Relaxed structures: P-3m1 AgScSe2(10-12) on P41212 TeO2(100)

2 cells of AgScSe2(10-12) on 2 of TeO2(100), with [1-210] along [001]; the film is strained by +1.4% and −2.2% in the plane and +0.2% along its normal. The learned potential PET-MAD placed the film on the substrate, for up to three pairs of terminations. DFT then relaxed up to 6 Å on each side of the interface, with the rest of the substrate held and the rest of the film rigid, and the same atoms of each slab alone.

The interface (20 Ag, 64 O, 20 Sc, 40 Se and 32 Te atoms), relaxed in r2SCAN+rVV10:
176
Lattice="0 7.6001 0 -9.5518 0 0 0 0 56" pbc="T T F"
Te -4.876 7.51 6.869
Te -0.1 7.51 6.869
O -6.37 6.397 7.044
O -1.594 6.397 7.044
O -5.492 1.507 7.606
O -0.716 1.507 7.606
O -7.9 4.142 7.839
O -3.124 4.142 7.839
O -8.668 6.99 8.427
O -3.892 6.99 8.427
Te -7.31 5.553 8.825
Te -2.534 5.553 8.825
Te -7.075 2.028 9.078
Te -2.299 2.028 9.078
O -5.928 3.411 9.661
O -1.153 3.411 9.661
O -6.433 0.584 10.167
O -1.657 0.584 10.167
O -8.828 5.252 10.26
O -4.053 5.252 10.26
O -8.31 2.409 10.723
O -3.534 2.409 10.723
Te -9.435 3.823 11.327
Te -4.66 3.823 11.327
Te -4.909 0.014 11.489
Te -0.133 0.014 11.489
O -6.035 6.19 12.038
O -1.259 6.19 12.038
O -7.82 4.289 12.588
O -3.044 4.289 12.588
O -5.432 1.411 12.665
O -0.656 1.411 12.665
O -8.396 7.111 13.164
O -3.62 7.111 13.164
Te -7.273 5.7 13.712
Te -2.497 5.7 13.712
Te -7.055 1.9 13.93
Te -2.279 1.9 13.93
O -5.931 3.311 14.477
O -1.155 3.311 14.477
O -8.895 5.211 14.976
O -4.119 5.211 14.976
O -6.507 0.489 15.053
O -1.731 0.489 15.053
O -8.319 2.389 15.552
O -3.543 2.389 15.552
Te -9.443 3.8 16.099
Te -4.667 3.8 16.099
Te -4.885 0 16.318
Te -0.109 0 16.318
O -6.008 6.189 16.865
O -1.233 6.189 16.865
O -5.432 1.411 17.441
O -0.656 1.411 17.441
O -7.82 4.289 17.364
O -3.044 4.289 17.364
O -8.396 7.111 17.94
O -3.62 7.111 17.94
Te -7.273 5.7 18.488
Te -2.497 5.7 18.488
Te -7.055 1.9 18.706
Te -2.279 1.9 18.706
O -5.931 3.311 19.253
O -1.155 3.311 19.253
O -6.507 0.489 19.829
O -1.731 0.489 19.829
O -8.895 5.211 19.752
O -4.119 5.211 19.752
O -8.304 2.394 20.384
O -3.528 2.375 20.362
Te -9.428 3.826 20.919
Te -4.621 3.815 20.923
Te -0.093 0.022 20.997
Te -4.892 7.517 21.073
O -5.842 6.044 21.688
O -1.05 6.155 21.658
O -7.802 4.363 22.135
O -2.985 4.372 22.096
O -0.685 1.329 22.196
O -5.555 1.18 22.39
O -3.405 7.281 22.506
O -8.039 7.401 22.587
Te -2.51 5.813 23.25
Te -7.409 5.759 23.35
Te -7.027 1.76 23.502
Te -2.056 1.878 23.632
O -5.613 3.071 23.988
O -0.464 2.921 24.065
O -9.216 5.619 24.103
O -4.184 5.439 24.321
O -1.859 0.469 24.793
O -6.872 0.716 25.041
O -2.985 3.022 25.29
Te -4.636 3.933 25.426
Te -0.165 4.311 25.492
O -7.828 3.986 25.601
Sc -7.225 0.545 27.029
Ag -2.365 1.007 27.001
Se -9.356 2.228 27.386
Se -9.187 6.298 27.399
Sc -7.413 4.186 27.645
Se -5.579 6.147 27.573
Se -5.438 2.296 27.856
Ag -3.135 6.095 28.225
Se -2.18 0.508 29.646
Se -2.12 4.178 29.643
Ag -5.206 0.344 29.871
Ag -5.012 4.172 29.876
Sc -0.205 2.331 30.023
Sc -0.276 6.148 30.008
Se -7.926 0.441 30.266
Se -7.899 4.251 30.296
Se -4.647 2.325 32
Se -4.651 6.13 31.962
Sc -2.76 0.433 32.312
Ag -7.537 2.335 32.313
Sc -2.76 4.233 32.312
Ag -7.537 6.135 32.313
Se -0.864 2.343 32.629
Se -0.864 6.143 32.629
Se -7.091 0.422 34.355
Se -7.091 4.222 34.355
Ag -0.423 0.435 34.672
Sc -5.198 2.333 34.671
Ag -0.423 4.235 34.672
Sc -5.198 6.133 34.671
Se -3.302 0.443 34.988
Se -3.302 4.243 34.988
Se -9.529 2.322 36.714
Se -9.529 6.122 36.714
Sc -7.635 0.433 37.03
Ag -2.86 2.335 37.031
Sc -7.635 4.233 37.03
Ag -2.86 6.135 37.031
Se -5.739 2.343 37.347
Se -5.739 6.143 37.347
Se -2.414 0.422 39.073
Se -2.414 4.222 39.073
Ag -5.298 0.435 39.39
Sc -0.521 2.333 39.389
Ag -5.298 4.235 39.39
Sc -0.521 6.133 39.389
Se -8.177 0.443 39.706
Se -8.177 4.243 39.706
Se -4.852 2.322 41.432
Se -4.852 6.122 41.432
Sc -2.958 0.433 41.748
Ag -7.735 2.335 41.749
Sc -2.958 4.233 41.748
Ag -7.735 6.135 41.749
Se -1.062 2.343 42.065
Se -1.062 6.143 42.065
Se -7.289 0.422 43.791
Se -7.289 4.222 43.791
Ag -0.621 0.435 44.108
Sc -5.396 2.333 44.108
Ag -0.621 4.235 44.108
Sc -5.396 6.133 44.108
Se -3.5 0.443 44.424
Se -3.5 4.243 44.424
Se -0.214 2.33 46.09
Se -0.214 6.13 46.09
Sc -7.879 0.43 46.515
Sc -7.879 4.23 46.515
Ag -3.054 2.344 46.611
Ag -3.054 6.144 46.611
Se -5.985 2.326 46.737
Se -5.985 6.127 46.737
Ag -5.028 0.426 48.325
Ag -5.028 4.226 48.325
Sc -0.636 2.334 48.662
Sc -0.636 6.134 48.662
Se -2.522 0.43 48.812
Se -2.522 4.231 48.812
Se -8.396 0.429 49.123
Se -8.396 4.229 49.123

The strained slab of P-3m1 AgScSe2(10-12) alone (20 Ag, 20 Sc and 40 Se atoms), relaxed in r2SCAN+rVV10:
80
Lattice="0 7.6001 0 -9.5518 0 0 0 0 35.84" pbc="T T F"
Se -9.347 2.333 7.025
Se -9.347 6.134 7.025
Se -5.695 2.334 7.216
Se -5.695 6.134 7.216
Sc -7.561 0.434 7.443
Sc -7.561 4.234 7.443
Ag -3.282 2.33 7.941
Ag -3.282 6.13 7.941
Se -2.139 0.431 9.397
Se -2.139 4.231 9.397
Ag -5.118 0.426 9.453
Ag -5.118 4.226 9.453
Sc -0.258 2.332 9.634
Sc -0.258 6.132 9.634
Se -7.911 0.431 10.038
Se -7.911 4.231 10.038
Se -4.65 2.326 11.665
Se -4.65 6.126 11.665
Sc -2.754 0.424 12.021
Ag -7.531 2.325 12.022
Sc -2.754 4.224 12.021
Ag -7.531 6.125 12.022
Se -0.859 2.333 12.338
Se -0.859 6.133 12.338
Se -7.085 0.412 14.064
Se -7.085 4.213 14.064
Ag -0.417 0.425 14.381
Sc -5.192 2.324 14.38
Ag -0.417 4.225 14.381
Sc -5.192 6.124 14.38
Se -3.296 0.433 14.697
Se -3.296 4.234 14.697
Se -9.523 2.312 16.423
Se -9.523 6.112 16.423
Sc -7.629 0.424 16.739
Ag -2.854 2.325 16.74
Sc -7.629 4.224 16.739
Ag -2.854 6.125 16.74
Se -5.734 2.333 17.056
Se -5.734 6.133 17.056
Se -2.409 0.412 18.782
Se -2.409 4.213 18.782
Ag -5.292 0.425 19.099
Sc -0.515 2.324 19.099
Ag -5.292 4.225 19.099
Sc -0.515 6.124 19.099
Se -8.171 0.433 19.415
Se -8.171 4.234 19.415
Se -4.846 2.312 21.141
Se -4.846 6.112 21.141
Sc -2.952 0.424 21.458
Ag -7.729 2.325 21.458
Sc -2.952 4.224 21.458
Ag -7.729 6.125 21.458
Se -1.057 2.333 21.774
Se -1.057 6.133 21.774
Se -7.284 0.412 23.5
Se -7.284 4.213 23.5
Ag -0.615 0.425 23.817
Sc -5.39 2.324 23.817
Ag -0.615 4.225 23.817
Sc -5.39 6.124 23.817
Se -3.494 0.433 24.133
Se -3.494 4.234 24.133
Se -0.208 2.321 25.799
Se -0.208 6.12 25.799
Sc -7.873 0.42 26.224
Sc -7.873 4.22 26.224
Ag -3.048 2.335 26.32
Ag -3.048 6.135 26.32
Se -5.979 2.317 26.446
Se -5.979 6.117 26.446
Ag -5.022 0.417 28.034
Ag -5.022 4.217 28.034
Sc -0.63 2.324 28.371
Sc -0.63 6.124 28.371
Se -2.516 0.421 28.521
Se -2.516 4.221 28.521
Se -8.39 0.419 28.832
Se -8.39 4.22 28.832
